Relaxed structures from a DFT study of interstitial O at the Lomer edge dislocation in Si (Fd-3m)

They can include metastable forms and reference structures, such as a clean host or a free molecule. Learned potentials proposed many of the starting structures, and made any amorphous part.

The defect in the dipole's cell (OSi560, charge -2), relaxed in r2SCAN:
561
Lattice="19.118 -19.3038 -1.9265 19.1181 19.3038 1.9234 0 0 15.3992" pbc="T T T"
Si 19.205 -17.247 -0.001
Si 21.222 -15.865 -0.002
Si 17.395 -15.841 -0.002
Si 15.9 -11.676 0
Si 19.636 -11.736 -0.002
Si 23.478 -11.732 -0.003
Si 12.126 -11.559 -0.001
Si 25.456 -10.367 -0.003
Si 10.193 -10.295 0
Si 14.051 -10.295 -0.001
Si 17.79 -10.314 -0.001
Si 21.561 -10.343 -0.003
Si 8.279 -6.472 0
Si 12.123 -6.47 0
Si 15.838 -6.304 -0.001
Si 19.545 -6.19 -0.003
Si 23.406 -6.163 -0.004
Si 31.287 -6.053 -0.001
Si 27.358 -6.043 -0.002
Si 10.2 -5.238 0
Si 6.494 -5.023 0
Si 13.907 -5.019 0
Si 17.592 -4.809 -0.002
Si 21.408 -4.796 -0.003
Si 25.303 -4.738 -0.003
Si 33.341 -4.741 0
Si 29.335 -4.598 -0.001
Si 9.006 -1.247 -0.001
Si 11.386 -1.241 0.001
Si 5.416 -0.765 0.001
Si 14.961 -0.766 -0.001
Si 1.548 -0.708 0.001
Si 18.776 -0.716 -0.002
Si 22.531 -0.674 -0.002
Si 27.003 -0.717 -0.001
Si 35.916 -0.667 -0.001
Si 31.98 -0.55 -0.001
O 25.511 -0.031 0.001
Si 18.853 -18.592 1.924
Si 17.585 -14.483 1.924
Si 21.402 -14.494 1.923
Si 19.537 -13.105 1.923
Si 23.404 -13.134 1.922
Si 15.835 -12.985 1.928
Si 10.197 -9.012 1.925
Si 14.056 -9.008 1.924
Si 17.793 -8.978 1.924
Si 21.562 -8.952 1.921
Si 25.454 -8.931 1.922
Si 29.313 -8.927 1.924
Si 8.264 -7.748 1.925
Si 12.13 -7.747 1.925
Si 15.9 -7.619 1.924
Si 19.64 -7.558 1.922
Si 23.481 -7.565 1.921
Si 27.383 -7.483 1.924
Si 10.202 -3.991 1.925
Si 6.588 -3.722 1.925
Si 13.815 -3.717 1.926
Si 17.399 -3.455 1.924
Si 21.226 -3.426 1.921
Si 25.183 -3.326 1.911
Si 33.473 -3.344 1.926
Si 29.367 -3.17 1.95
Si 8.511 -2.479 1.926
Si 11.89 -2.475 1.925
Si 4.991 -2.099 1.926
Si 15.415 -2.095 1.923
Si 19.208 -2.049 1.922
Si 23.061 -2.003 1.912
Si 35.576 -2.02 1.924
Si 31.582 -1.9 1.929
Si 7.946 1.896 1.925
Si 12.44 1.899 1.927
Si 3.945 2.023 1.925
Si 16.419 2.034 1.928
Si 20.257 2.074 1.936
Si 34.525 2.102 1.923
Si 27.614 2.434 1.908
Si 31.018 2.502 1.942
Si 10.198 3.112 1.926
Si 6.051 3.343 1.924
Si 14.332 3.349 1.928
Si 18.259 3.448 1.931
Si 22.039 3.517 1.945
Si 25.688 3.695 1.909
Si 32.939 3.738 1.932
Si 29.29 3.975 1.92
Si 8.26 7.484 1.924
Si 12.125 7.485 1.926
Si 16.025 7.574 1.927
Si 19.86 7.576 1.929
Si 23.607 7.62 1.925
Si 27.378 7.744 1.923
Si 10.196 8.928 1.926
Si 14.053 8.934 1.927
Si 17.941 8.966 1.928
Si 21.717 8.984 1.925
Si 25.453 9.007 1.924
Si 23.684 12.994 1.924
Si 16.112 13.137 1.926
Si 19.978 13.109 1.926
Si 18.115 14.498 1.925
Si 21.931 14.487 1.925
Si 27.175 -1.985 1.969
Si 23.993 2.171 1.967
Si 19.203 -17.247 3.849
Si 21.221 -15.865 3.848
Si 17.393 -15.84 3.848
Si 19.636 -11.736 3.848
Si 23.478 -11.732 3.847
Si 12.125 -11.56 3.847
Si 25.456 -10.366 3.847
Si 10.193 -10.295 3.849
Si 14.05 -10.295 3.848
Si 17.791 -10.313 3.85
Si 21.561 -10.343 3.846
Si 12.123 -6.471 3.85
Si 15.836 -6.306 3.85
Si 19.544 -6.192 3.846
Si 23.404 -6.163 3.844
Si 27.352 -6.039 3.847
Si 17.591 -4.812 3.848
Si 21.405 -4.798 3.845
Si 25.293 -4.728 3.84
Si 9.012 -1.243 3.849
Si 14.988 -0.763 3.849
Si 18.844 -0.712 3.848
Si 22.707 -0.674 3.846
Si 35.908 -0.666 3.849
Si 26.672 -0.561 3.833
Si 7.552 0.545 3.85
Si 3.609 0.669 3.85
Si 20.645 0.722 3.85
Si 24.508 0.767 3.835
Si 34.101 0.768 3.848
Si 28.122 1.234 3.85
Si 30.505 1.244 3.848
Si 6.177 4.742 3.849
Si 25.607 5.006 3.837
Si 29.304 5.231 3.843
Si 8.237 6.04 3.85
Si 23.675 6.3 3.846
Si 27.383 6.467 3.847
Si 31.227 6.466 3.845
Si 25.458 10.293 3.849
Si 23.613 11.68 3.849
Si 22.122 15.844 3.85
Si 20.313 17.252 3.849
Si 15.902 -11.673 3.852
Si 8.279 -6.472 3.85
Si 31.287 -6.056 3.86
Si 10.2 -5.238 3.85
Si 6.494 -5.023 3.85
Si 13.906 -5.02 3.85
Si 33.339 -4.74 3.852
Si 29.337 -4.606 3.869
Si 11.395 -1.239 3.851
Si 5.416 -0.765 3.851
Si 1.545 -0.708 3.851
Si 31.966 -0.543 3.851
Si 12.851 0.552 3.85
Si 16.786 0.685 3.85
Si 10.195 4.576 3.851
Si 14.207 4.745 3.853
Si 18.089 4.814 3.857
Si 21.886 4.846 3.872
Si 33.025 5.034 3.856
Si 12.153 6.043 3.852
Si 16.096 6.176 3.854
Si 19.943 6.218 3.861
Si 21.722 10.32 3.85
Si 14.056 10.366 3.853
Si 17.948 10.353 3.853
Si 16.032 11.738 3.853
Si 19.877 11.741 3.851
Si 12.136 11.813 3.854
Si 18.298 15.868 3.851
Si 18.852 -18.592 5.774
Si 17.584 -14.483 5.773
Si 21.401 -14.494 5.773
Si 19.537 -13.104 5.773
Si 23.403 -13.134 5.772
Si 15.829 -12.991 5.774
Si 10.197 -9.014 5.775
Si 14.054 -9.01 5.774
Si 17.794 -8.976 5.773
Si 21.562 -8.951 5.771
Si 25.453 -8.931 5.772
Si 29.31 -8.925 5.774
Si 8.264 -7.748 5.775
Si 12.129 -7.747 5.775
Si 15.899 -7.621 5.774
Si 19.641 -7.558 5.772
Si 23.481 -7.565 5.77
Si 27.379 -7.482 5.773
Si 10.203 -3.991 5.775
Si 6.589 -3.72 5.775
Si 13.817 -3.716 5.775
Si 17.401 -3.456 5.772
Si 21.22 -3.431 5.771
Si 25.16 -3.34 5.77
Si 33.462 -3.339 5.775
Si 29.311 -3.113 5.773
Si 8.513 -2.477 5.774
Si 11.892 -2.475 5.776
Si 4.99 -2.099 5.776
Si 15.419 -2.097 5.773
Si 19.213 -2.053 5.773
Si 23.065 -2.024 5.771
Si 35.57 -2.019 5.773
Si 27.055 -1.896 5.771
Si 31.565 -1.894 5.775
Si 7.947 1.896 5.774
Si 12.449 1.898 5.776
Si 3.944 2.023 5.775
Si 16.437 2.03 5.776
Si 20.288 2.059 5.777
Si 24.09 2.096 5.769
Si 34.524 2.102 5.773
Si 27.617 2.472 5.772
Si 30.999 2.478 5.774
Si 10.201 3.112 5.775
Si 6.051 3.343 5.774
Si 14.342 3.346 5.777
Si 18.282 3.439 5.777
Si 22.102 3.46 5.774
Si 25.692 3.714 5.771
Si 32.923 3.722 5.774
Si 29.305 3.988 5.772
Si 8.26 7.484 5.774
Si 12.126 7.484 5.777
Si 16.027 7.573 5.779
Si 19.862 7.576 5.784
Si 23.612 7.617 5.771
Si 27.378 7.743 5.773
Si 10.196 8.927 5.776
Si 14.053 8.934 5.779
Si 17.942 8.966 5.78
Si 21.721 8.981 5.774
Si 25.454 9.007 5.774
Si 23.684 12.994 5.774
Si 16.111 13.14 5.777
Si 19.978 13.109 5.776
Si 18.114 14.498 5.776
Si 21.93 14.488 5.775
Si 19.203 -17.247 7.699
Si 21.22 -15.865 7.697
Si 17.393 -15.84 7.698
Si 15.902 -11.674 7.696
Si 19.636 -11.735 7.697
Si 23.477 -11.732 7.696
Si 12.125 -11.56 7.701
Si 25.455 -10.366 7.697
Si 14.05 -10.295 7.7
Si 17.791 -10.313 7.697
Si 21.562 -10.342 7.696
Si 8.279 -6.472 7.7
Si 12.123 -6.47 7.699
Si 15.837 -6.305 7.699
Si 19.545 -6.192 7.697
Si 23.402 -6.167 7.696
Si 27.349 -6.038 7.697
Si 31.273 -6.039 7.699
Si 10.2 -5.238 7.7
Si 6.495 -5.023 7.699
Si 13.907 -5.019 7.7
Si 17.592 -4.811 7.697
Si 21.406 -4.798 7.697
Si 25.293 -4.737 7.697
Si 33.333 -4.738 7.699
Si 29.312 -4.574 7.698
Si 9.013 -1.243 7.699
Si 11.396 -1.239 7.7
Si 5.416 -0.765 7.7
Si 14.991 -0.764 7.698
Si 1.544 -0.708 7.701
Si 18.85 -0.714 7.698
Si 22.714 -0.679 7.697
Si 35.906 -0.666 7.698
Si 26.654 -0.551 7.698
Si 31.96 -0.543 7.698
Si 7.553 0.545 7.699
Si 12.854 0.551 7.7
Si 3.608 0.669 7.699
Si 16.791 0.682 7.701
Si 20.653 0.717 7.7
Si 24.513 0.767 7.699
Si 34.097 0.768 7.697
Si 28.114 1.238 7.697
Si 30.499 1.244 7.699
Si 10.196 4.575 7.7
Si 6.177 4.742 7.699
Si 14.212 4.743 7.701
Si 18.1 4.806 7.701
Si 21.915 4.813 7.7
Si 25.602 5.016 7.698
Si 33.018 5.025 7.698
Si 29.309 5.235 7.698
Si 8.238 6.039 7.699
Si 12.156 6.041 7.701
Si 16.104 6.171 7.701
Si 19.963 6.198 7.701
Si 23.673 6.304 7.699
Si 27.385 6.467 7.698
Si 31.23 6.47 7.698
Si 21.725 10.317 7.699
Si 25.458 10.293 7.699
Si 14.057 10.366 7.705
Si 17.946 10.357 7.701
Si 16.03 11.74 7.702
Si 19.879 11.74 7.7
Si 23.614 11.681 7.699
Si 12.136 11.811 7.708
Si 22.121 15.845 7.7
Si 18.293 15.87 7.7
Si 20.311 17.252 7.699
Si 18.853 -18.592 9.623
Si 17.585 -14.483 9.623
Si 21.401 -14.494 9.622
Si 19.538 -13.104 9.622
Si 23.403 -13.134 9.621
Si 15.835 -12.985 9.62
Si 10.197 -9.013 9.624
Si 14.055 -9.009 9.624
Si 17.792 -8.978 9.623
Si 21.562 -8.951 9.622
Si 25.453 -8.931 9.621
Si 29.311 -8.926 9.622
Si 8.264 -7.748 9.625
Si 12.13 -7.747 9.624
Si 15.9 -7.62 9.624
Si 19.64 -7.559 9.622
Si 23.481 -7.565 9.623
Si 27.379 -7.482 9.622
Si 10.203 -3.991 9.625
Si 6.589 -3.72 9.624
Si 13.817 -3.716 9.624
Si 17.402 -3.456 9.622
Si 21.22 -3.431 9.622
Si 25.16 -3.34 9.622
Si 33.462 -3.34 9.624
Si 29.311 -3.113 9.623
Si 8.513 -2.477 9.624
Si 11.892 -2.475 9.625
Si 4.99 -2.099 9.625
Si 15.419 -2.097 9.624
Si 19.213 -2.053 9.625
Si 23.065 -2.024 9.625
Si 35.57 -2.02 9.623
Si 27.055 -1.897 9.625
Si 31.565 -1.895 9.622
Si 7.947 1.896 9.624
Si 12.449 1.898 9.625
Si 3.944 2.023 9.624
Si 16.437 2.029 9.624
Si 20.288 2.059 9.622
Si 24.09 2.096 9.629
Si 34.524 2.102 9.622
Si 27.617 2.472 9.623
Si 30.999 2.478 9.623
Si 10.201 3.112 9.625
Si 6.051 3.343 9.623
Si 14.343 3.346 9.627
Si 18.282 3.438 9.626
Si 22.102 3.46 9.626
Si 25.692 3.714 9.625
Si 32.923 3.722 9.622
Si 29.305 3.988 9.624
Si 8.259 7.484 9.624
Si 12.125 7.484 9.625
Si 16.028 7.571 9.624
Si 19.861 7.577 9.616
Si 23.612 7.616 9.626
Si 27.377 7.743 9.624
Si 10.194 8.928 9.624
Si 14.056 8.93 9.625
Si 17.942 8.966 9.622
Si 21.721 8.98 9.625
Si 25.454 9.007 9.623
Si 29.311 9.008 9.623
Si 23.684 12.995 9.624
Si 16.107 13.141 9.626
Si 19.977 13.109 9.624
Si 18.112 14.498 9.624
Si 21.93 14.488 9.624
Si 19.205 -17.247 11.548
Si 21.221 -15.865 11.547
Si 17.395 -15.841 11.548
Si 15.9 -11.675 11.548
Si 19.636 -11.736 11.547
Si 23.477 -11.732 11.546
Si 25.456 -10.366 11.547
Si 10.193 -10.294 11.55
Si 14.051 -10.294 11.549
Si 17.79 -10.314 11.548
Si 21.561 -10.343 11.546
Si 8.278 -6.472 11.55
Si 12.123 -6.47 11.549
Si 15.837 -6.305 11.548
Si 19.544 -6.192 11.547
Si 23.404 -6.164 11.548
Si 31.287 -6.056 11.538
Si 27.352 -6.039 11.547
Si 10.2 -5.238 11.549
Si 6.494 -5.024 11.549
Si 13.906 -5.02 11.549
Si 17.591 -4.812 11.547
Si 21.405 -4.798 11.548
Si 33.339 -4.742 11.546
Si 29.337 -4.606 11.528
Si 9.012 -1.243 11.549
Si 11.395 -1.239 11.55
Si 5.416 -0.765 11.55
Si 14.988 -0.763 11.548
Si 1.545 -0.708 11.55
Si 18.845 -0.712 11.548
Si 22.707 -0.674 11.549
Si 35.908 -0.666 11.548
Si 31.966 -0.543 11.546
Si 7.552 0.545 11.549
Si 3.609 0.669 11.549
Si 20.645 0.722 11.549
Si 34.1 0.768 11.546
Si 28.122 1.234 11.545
Si 30.505 1.244 11.55
Si 10.194 4.576 11.549
Si 6.176 4.742 11.548
Si 14.207 4.745 11.55
Si 18.09 4.813 11.546
Si 21.885 4.847 11.527
Si 33.026 5.034 11.54
Si 8.237 6.039 11.549
Si 12.153 6.042 11.55
Si 16.097 6.174 11.55
Si 19.943 6.218 11.539
Si 27.383 6.466 11.549
Si 21.722 10.32 11.548
Si 25.457 10.292 11.548
Si 14.057 10.365 11.547
Si 17.948 10.353 11.548
Si 16.032 11.737 11.549
Si 19.877 11.741 11.549
Si 23.613 11.68 11.548
Si 12.136 11.811 11.543
Si 22.121 15.844 11.549
Si 18.294 15.869 11.55
Si 20.311 17.252 11.549
Si 12.126 -11.559 11.55
Si 25.293 -4.729 11.553
Si 26.671 -0.561 11.563
Si 12.851 0.552 11.55
Si 16.786 0.685 11.551
Si 24.508 0.767 11.563
Si 25.607 5.006 11.559
Si 29.304 5.23 11.553
Si 23.675 6.299 11.552
Si 31.227 6.466 11.55
Si 29.366 -3.17 13.447
Si 27.173 -1.984 13.427
Si 23.993 2.171 13.431
Si 18.857 -18.591 13.473
Si 17.584 -14.483 13.473
Si 21.401 -14.494 13.472
Si 19.537 -13.105 13.472
Si 23.403 -13.134 13.471
Si 15.831 -12.988 13.474
Si 10.197 -9.012 13.474
Si 14.056 -9.008 13.474
Si 17.793 -8.978 13.473
Si 21.562 -8.952 13.472
Si 25.454 -8.931 13.472
Si 29.313 -8.927 13.472
Si 8.264 -7.748 13.475
Si 12.13 -7.746 13.474
Si 15.9 -7.619 13.474
Si 19.64 -7.558 13.472
Si 23.481 -7.565 13.472
Si 27.383 -7.484 13.471
Si 10.202 -3.991 13.474
Si 6.588 -3.722 13.473
Si 13.816 -3.717 13.474
Si 17.399 -3.455 13.47
Si 21.225 -3.427 13.471
Si 25.183 -3.326 13.482
Si 33.474 -3.344 13.473
Si 8.511 -2.479 13.472
Si 11.89 -2.475 13.475
Si 4.991 -2.099 13.475
Si 15.415 -2.095 13.474
Si 19.208 -2.049 13.475
Si 23.06 -2.002 13.484
Si 35.576 -2.021 13.473
Si 31.583 -1.9 13.468
Si 7.946 1.896 13.474
Si 12.44 1.899 13.474
Si 3.944 2.023 13.474
Si 16.419 2.034 13.472
Si 20.256 2.074 13.463
Si 34.525 2.102 13.472
Si 27.614 2.434 13.487
Si 31.018 2.503 13.456
Si 10.197 3.112 13.474
Si 6.05 3.343 13.473
Si 14.331 3.349 13.476
Si 18.259 3.448 13.472
Si 22.038 3.517 13.454
Si 25.688 3.694 13.487
Si 32.939 3.738 13.464
Si 29.29 3.976 13.476
Si 8.259 7.484 13.474
Si 12.125 7.484 13.475
Si 16.026 7.573 13.475
Si 19.86 7.576 13.471
Si 23.607 7.62 13.473
Si 27.378 7.744 13.474
Si 10.196 8.927 13.474
Si 14.053 8.934 13.474
Si 17.941 8.965 13.474
Si 21.717 8.983 13.473
Si 25.453 9.007 13.473
Si 23.684 12.994 13.473
Si 16.112 13.138 13.474
Si 19.978 13.109 13.474
Si 18.114 14.498 13.474
Si 21.93 14.487 13.474
Si 7.551 0.545 15.399
Si 12.836 0.553 15.4
Si 3.61 0.669 15.399
Si 16.746 0.687 15.4
Si 20.54 0.739 15.399
Si 34.109 0.764 15.397
Si 24.164 0.907 15.399
Si 28.242 1.219 15.397
Si 30.587 1.287 15.398
Si 10.194 4.575 15.4
Si 6.176 4.742 15.398
Si 14.206 4.746 15.401
Si 18.088 4.813 15.401
Si 21.887 4.844 15.399
Si 25.598 5.017 15.398
Si 33.022 5.03 15.398
Si 29.304 5.229 15.398
Si 8.237 6.039 15.399
Si 12.152 6.043 15.401
Si 16.096 6.176 15.401
Si 19.943 6.218 15.4
Si 23.667 6.307 15.398
Si 27.383 6.466 15.398
Si 31.227 6.466 15.397
Si 21.722 10.319 15.399
Si 25.457 10.293 15.398
Si 14.056 10.366 15.399
Si 17.948 10.353 15.4
Si 16.032 11.737 15.4
Si 19.877 11.741 15.399
Si 23.613 11.68 15.398
Si 12.136 11.813 15.397
Si 22.122 15.844 15.399
Si 18.298 15.868 15.399
Si 20.313 17.251 15.398
